Relaxed surfaces of Cs2CaP2O6 (R-3m)

Miller indices refer to the conventional cell with roughly a = 6.0 Å, c = 17.2 Å. A slab's termination, or an adsorbate's site, needn't be the most stable one. Unless it was free, the lattice is the bulk crystal's, which may come from another functional.

A (01-12) slab (3 Ca, 6 Cs, 18 O and 6 P atoms), relaxed in r2SCAN+rVV10:
33
Lattice="6.0181 0 0 0 6.641 0 0 0 29.3916" pbc="T T F"
Cs 0 3.371 8.086
O 3.009 2.669 8.153
P 3.009 2.314 9.621
O 1.711 1.587 10.069
O 4.307 1.587 10.069
O 1.717 5.001 10.337
O 4.301 5.001 10.337
Ca 0 6.609 10.427
P 3.009 4.252 10.734
Cs 0 3.291 12.217
O 3.009 3.927 12.252
O 0 0.001 12.666
Cs 3.009 0.615 12.656
P 0 6.273 14.16
O 1.278 5.531 14.565
O 4.74 5.531 14.565
Ca 3.009 3.914 14.696
O 1.278 2.298 14.827
O 4.74 2.298 14.827
P 0 1.555 15.231
Cs 3.009 0.572 16.735
O 0 1.187 16.725
O 3.009 3.902 17.14
Cs 0 4.538 17.175
P 3.009 3.576 18.658
Ca 0 1.219 18.964
O 1.717 2.827 19.054
O 4.301 2.827 19.054
O 1.711 6.242 19.323
O 4.307 6.242 19.323
P 3.009 5.515 19.771
O 3.009 5.16 21.239
Cs 0 4.457 21.305

A (11-20) slab (4 Ca, 8 Cs, 24 O and 8 P atoms), relaxed in r2SCAN+rVV10:
44
Lattice="6.641 0 0 1.1875 8.8831 0 0 0 27.9589" pbc="T T F"
O 5.53 4.041 8.253
O 2.299 4.842 8.253
Cs 3.324 2.264 9.043
Cs 4.504 6.619 9.043
P 6.348 3.772 9.485
P 1.48 5.112 9.485
O 6.842 2.29 9.551
O 0.986 6.593 9.551
Ca 0 0 9.832
O 5.581 4.151 10.788
O 2.248 4.732 10.788
O 4.942 0.222 11.149
O 2.887 8.661 11.149
O 3.775 2.087 12.413
Ca 3.914 4.442 12.415
O 4.054 6.796 12.413
P 4.222 0.624 12.45
Cs 0.684 2.444 12.517
Cs 7.145 6.439 12.517
P 3.607 8.259 12.45
O 5.042 0.268 13.697
O 2.787 8.615 13.697
O 5.514 4.174 14.262
O 2.315 4.71 14.262
Cs 3.23 1.997 15.442
Cs 4.598 6.886 15.442
Ca 0 0 15.544
O 6.78 2.355 15.546
P 6.333 3.817 15.508
P 1.495 5.066 15.508
O 1.048 6.528 15.546
O 5.613 4.219 16.81
O 2.215 4.664 16.81
O 4.974 0.29 17.171
O 2.854 8.593 17.171
Ca 3.914 4.442 18.127
O 3.713 2.152 18.408
O 4.115 6.731 18.408
P 4.207 0.67 18.474
P 3.622 8.213 18.474
Cs 0.59 2.178 18.916
Cs 7.239 6.706 18.916
O 5.025 0.401 19.706
O 2.803 8.482 19.706
